Relaxed structures: Fm-3m MgO(100) on R3m GeTe(11-20)

6 cells of MgO(100) on 2 of GeTe(11-20), with [011] along [2-201]; the film is strained by +2.5% and −3.7% in the plane and +0.6% along its normal. The learned potential PET-MAD placed the film on the substrate, for up to three pairs of terminations. DFT then relaxed up to 6 Å on each side of the interface, with the rest of the substrate held and the rest of the film rigid, and the same atoms of each slab alone.

The interface (22 Ge, 54 Mg, 54 O and 22 Te atoms), relaxed in r2SCAN+rVV10:
152
Lattice="0.281 6.0019 0 -8.639 0 0 0 0 56" pbc="T T F"
Te -4.534 2.761 7.57
Te -0.215 2.761 7.57
Ge -4.619 0.068 7.84
Ge -0.3 0.068 7.84
Ge -6.559 2.937 9.451
Ge -2.24 2.937 9.451
Te -6.555 5.783 9.644
Te -2.236 5.783 9.644
Te -4.497 2.795 11.837
Te -0.178 2.795 11.837
Ge -4.406 0.078 11.916
Ge -0.087 0.078 11.916
Ge -6.358 2.988 13.901
Ge -2.038 2.988 13.901
Te -6.506 5.795 13.901
Te -2.186 5.795 13.901
Te -4.487 2.794 15.989
Te -0.167 2.794 15.989
Ge -4.057 5.989 15.989
Ge 0.262 5.989 15.989
Ge -6.358 2.988 18.077
Ge -2.038 2.988 18.077
Te -6.506 5.795 18.077
Te -2.186 5.795 18.077
Te -4.487 2.794 20.166
Te -0.167 2.794 20.166
Ge -4.057 5.989 20.166
Ge 0.262 5.989 20.166
Ge -6.358 2.988 22.254
Ge -2.038 2.988 22.254
Te -6.506 5.795 22.254
Te -2.186 5.795 22.254
Ge -4.417 0.08 24.251
Ge -0.093 0.085 24.254
Te -4.528 2.798 24.34
Te -0.187 2.793 24.329
Ge -2.264 2.985 26.547
Te -2.26 5.83 26.511
Ge -6.565 2.996 26.568
Te -6.578 5.838 26.571
Ge -4.601 0.193 28.378
Ge -0.337 0.2 28.393
Te -4.53 2.832 28.426
Te -0.285 2.834 28.446
O -2.572 1.111 31.546
O -8.325 1.11 31.555
O -5.457 1.11 31.565
Mg -6.813 2.625 31.596
Mg -3.939 2.624 31.578
Mg -1.062 2.622 31.561
O -8.179 4.126 31.587
O -5.314 4.125 31.597
O -2.43 4.123 31.568
Mg -6.678 5.614 31.62
Mg -3.803 5.612 31.602
Mg -0.923 5.61 31.598
Mg -8.331 1.12 33.691
Mg -5.448 1.119 33.694
Mg -2.569 1.12 33.684
O -6.82 2.615 33.7
O -3.938 2.616 33.694
O -1.06 2.616 33.689
Mg -8.19 4.117 33.692
Mg -5.308 4.119 33.695
Mg -2.429 4.116 33.685
O -6.679 5.624 33.709
O -3.796 5.622 33.7
O -0.92 5.622 33.697
O -8.33 1.12 35.807
O -5.448 1.12 35.807
O -2.569 1.12 35.805
Mg -6.819 2.619 35.804
Mg -3.938 2.619 35.802
Mg -1.06 2.619 35.802
O -8.189 4.119 35.805
O -5.308 4.119 35.806
O -2.429 4.119 35.803
Mg -6.678 5.621 35.804
Mg -3.797 5.621 35.802
Mg -0.919 5.621 35.801
Mg -8.329 1.119 37.913
Mg -5.449 1.119 37.913
Mg -2.569 1.119 37.913
O -6.818 2.619 37.913
O -3.939 2.619 37.913
O -1.059 2.619 37.913
Mg -8.188 4.12 37.913
Mg -5.308 4.12 37.913
Mg -2.429 4.12 37.913
O -6.678 5.62 37.913
O -3.798 5.62 37.913
O -0.919 5.62 37.913
O -8.329 1.119 40.017
O -5.449 1.119 40.017
O -2.569 1.119 40.017
Mg -6.818 2.619 40.017
Mg -3.939 2.619 40.017
Mg -1.059 2.619 40.017
O -8.188 4.12 40.017
O -5.308 4.12 40.017
O -2.429 4.12 40.017
Mg -6.678 5.62 40.017
Mg -3.798 5.62 40.017
Mg -0.919 5.62 40.017
Mg -8.329 1.119 42.122
Mg -5.449 1.119 42.122
Mg -2.569 1.119 42.122
O -6.818 2.619 42.122
O -3.939 2.619 42.122
O -1.059 2.619 42.122
Mg -8.188 4.12 42.122
Mg -5.308 4.12 42.122
Mg -2.429 4.12 42.122
O -6.678 5.62 42.122
O -3.798 5.62 42.122
O -0.919 5.62 42.122
O -8.33 1.118 44.211
O -5.451 1.118 44.211
O -2.571 1.118 44.211
Mg -6.82 2.618 44.228
Mg -3.941 2.618 44.228
Mg -1.061 2.618 44.228
O -8.19 4.119 44.211
O -5.31 4.119 44.211
O -2.431 4.119 44.211
Mg -6.68 5.619 44.228
Mg -3.8 5.619 44.228
Mg -0.92 5.619 44.228
Mg -8.33 1.12 46.329
Mg -5.45 1.12 46.329
Mg -2.571 1.12 46.329
O -6.822 2.619 46.31
O -3.942 2.619 46.31
O -1.063 2.619 46.31
Mg -8.19 4.121 46.329
Mg -5.31 4.121 46.329
Mg -2.43 4.121 46.329
O -6.681 5.62 46.31
O -3.802 5.62 46.31
O -0.922 5.62 46.31
O -8.331 1.118 48.438
O -5.452 1.118 48.438
O -2.572 1.118 48.438
Mg -6.821 2.619 48.424
Mg -3.941 2.619 48.424
Mg -1.062 2.619 48.424
O -8.191 4.119 48.438
O -5.311 4.119 48.438
O -2.431 4.119 48.438
Mg -6.68 5.62 48.424
Mg -3.801 5.62 48.424
Mg -0.921 5.62 48.424

The strained slab of Fm-3m MgO(100) alone (54 Mg and 54 O atoms), relaxed in r2SCAN+rVV10:
108
Lattice="0.281 6.0019 0 -8.639 0 0 0 0 30.24" pbc="T T F"
O -8.324 1.148 6.666
O -5.444 1.148 6.666
O -2.564 1.148 6.666
Mg -6.814 2.649 6.706
Mg -3.934 2.649 6.706
Mg -1.054 2.649 6.706
O -8.183 4.149 6.666
O -5.303 4.149 6.666
O -2.424 4.149 6.666
Mg -6.673 5.65 6.706
Mg -3.793 5.65 6.706
Mg -0.914 5.65 6.706
Mg -8.324 1.148 8.794
Mg -5.444 1.148 8.794
Mg -2.564 1.148 8.794
O -6.814 2.649 8.801
O -3.934 2.649 8.801
O -1.054 2.649 8.801
Mg -8.183 4.149 8.794
Mg -5.303 4.149 8.794
Mg -2.424 4.149 8.794
O -6.673 5.65 8.801
O -3.793 5.65 8.801
O -0.914 5.65 8.801
O -8.323 1.148 10.907
O -5.444 1.148 10.907
O -2.564 1.148 10.907
Mg -6.813 2.649 10.907
Mg -3.934 2.649 10.907
Mg -1.054 2.649 10.907
O -8.183 4.149 10.907
O -5.303 4.149 10.907
O -2.424 4.149 10.907
Mg -6.673 5.65 10.907
Mg -3.793 5.65 10.907
Mg -0.913 5.65 10.907
Mg -8.323 1.148 13.015
Mg -5.444 1.148 13.015
Mg -2.564 1.148 13.015
O -6.813 2.649 13.015
O -3.933 2.649 13.015
O -1.054 2.649 13.015
Mg -8.183 4.149 13.015
Mg -5.303 4.149 13.015
Mg -2.423 4.149 13.015
O -6.673 5.65 13.015
O -3.793 5.65 13.015
O -0.913 5.65 13.015
O -8.323 1.148 15.12
O -5.444 1.148 15.12
O -2.564 1.148 15.12
Mg -6.813 2.649 15.12
Mg -3.933 2.649 15.12
Mg -1.054 2.649 15.12
O -8.183 4.149 15.12
O -5.303 4.149 15.12
O -2.423 4.149 15.12
Mg -6.673 5.65 15.12
Mg -3.793 5.65 15.12
Mg -0.913 5.65 15.12
Mg -8.323 1.148 17.224
Mg -5.444 1.148 17.224
Mg -2.564 1.148 17.224
O -6.813 2.649 17.224
O -3.933 2.649 17.224
O -1.054 2.649 17.224
Mg -8.183 4.149 17.224
Mg -5.303 4.149 17.224
Mg -2.423 4.149 17.224
O -6.673 5.65 17.224
O -3.793 5.65 17.224
O -0.913 5.65 17.224
O -8.325 1.148 19.314
O -5.445 1.148 19.314
O -2.566 1.148 19.314
Mg -6.815 2.647 19.331
Mg -3.935 2.647 19.331
Mg -1.056 2.647 19.331
O -8.185 4.149 19.314
O -5.305 4.149 19.314
O -2.425 4.149 19.314
Mg -6.674 5.648 19.331
Mg -3.795 5.648 19.331
Mg -0.915 5.648 19.331
Mg -8.325 1.149 21.431
Mg -5.445 1.149 21.431
Mg -2.565 1.149 21.431
O -6.816 2.648 21.413
O -3.937 2.648 21.413
O -1.057 2.648 21.413
Mg -8.184 4.15 21.431
Mg -5.305 4.15 21.431
Mg -2.425 4.15 21.431
O -6.676 5.649 21.413
O -3.796 5.649 21.413
O -0.917 5.649 21.413
O -8.326 1.147 23.541
O -5.446 1.147 23.541
O -2.566 1.147 23.541
Mg -6.816 2.648 23.526
Mg -3.936 2.648 23.526
Mg -1.056 2.648 23.526
O -8.185 4.149 23.541
O -5.306 4.149 23.541
O -2.426 4.149 23.541
Mg -6.675 5.649 23.526
Mg -3.795 5.649 23.526
Mg -0.916 5.649 23.526
